Relaxed point defects in MgHf3N4 (Pm-3m)

Each is one defect in a periodic cell, named by the atoms that it adds and removes. Nearby atoms may have rearranged, and its site needn't be the most stable one. Unless it was free, the lattice is the bulk crystal's, which may come from another functional.

One interstitial O atom (Hf24Mg8N32O), relaxed in r2SCAN with the lattice free:
65
Lattice="9.0168 -0.0149 0.0149 -0.0149 9.0168 0.0149 9.0168 9.0168 9.0466" pbc="T T T"
N 9.014 2.257 0.031
N 6.732 4.49 0.019
Mg 8.999 4.486 0.022
N 4.483 6.739 0.019
N 2.251 9.02 0.031
Mg 4.479 9.006 0.022
N 8.833 8.84 1.987
Hf 4.515 2.264 2.245
N 2.349 2.356 2.152
Hf 2.257 4.522 2.245
N 4.499 4.506 2.249
Hf 8.974 6.755 2.232
Hf 6.748 8.981 2.232
Hf 6.737 4.506 2.262
N 9.014 4.477 2.251
Hf 4.499 6.744 2.262
N 6.739 6.746 2.266
N 11.238 6.784 2.296
N 4.471 9.02 2.251
Hf 11.243 9.005 2.291
N 6.778 11.244 2.296
Hf 8.998 11.25 2.291
O 9.99 9.997 3.543
N 6.711 4.535 4.524
Mg 9.006 4.563 4.527
N 4.528 6.717 4.524
Hf 6.726 6.733 4.525
N 9.01 6.757 4.523
Mg 4.556 9.013 4.527
N 6.75 9.017 4.523
Hf 11.243 11.25 4.535
N 13.487 11.274 4.535
N 11.267 13.494 4.535
Mg 13.496 13.503 4.549
Hf 11.302 6.755 4.559
Mg 8.903 8.91 4.631
Hf 6.748 11.309 4.559
N 11.546 8.84 4.7
N 8.833 11.553 4.7
N 6.762 6.768 6.772
N 9.01 9.017 6.783
Hf 11.302 8.981 6.785
N 13.545 9.002 6.838
Hf 15.743 9 6.822
N 11.238 11.244 6.756
Hf 8.974 11.309 6.785
Hf 13.516 11.263 6.811
N 15.756 11.26 6.809
Hf 11.256 13.523 6.811
N 13.5 13.507 6.816
Hf 15.741 13.524 6.824
N 8.995 13.552 6.838
Hf 8.993 15.749 6.822
Hf 13.517 15.748 6.824
N 11.253 15.763 6.809
Mg 9.006 9.013 8.977
N 15.727 9.002 9.02
Hf 11.274 11.281 9.033
N 13.516 11.276 9.049
Hf 15.754 11.263 9.049
N 11.269 13.523 9.049
N 8.995 15.734 9.02
Hf 15.741 15.748 9.048
Hf 11.256 15.761 9.049
Mg 13.51 13.517 9.055
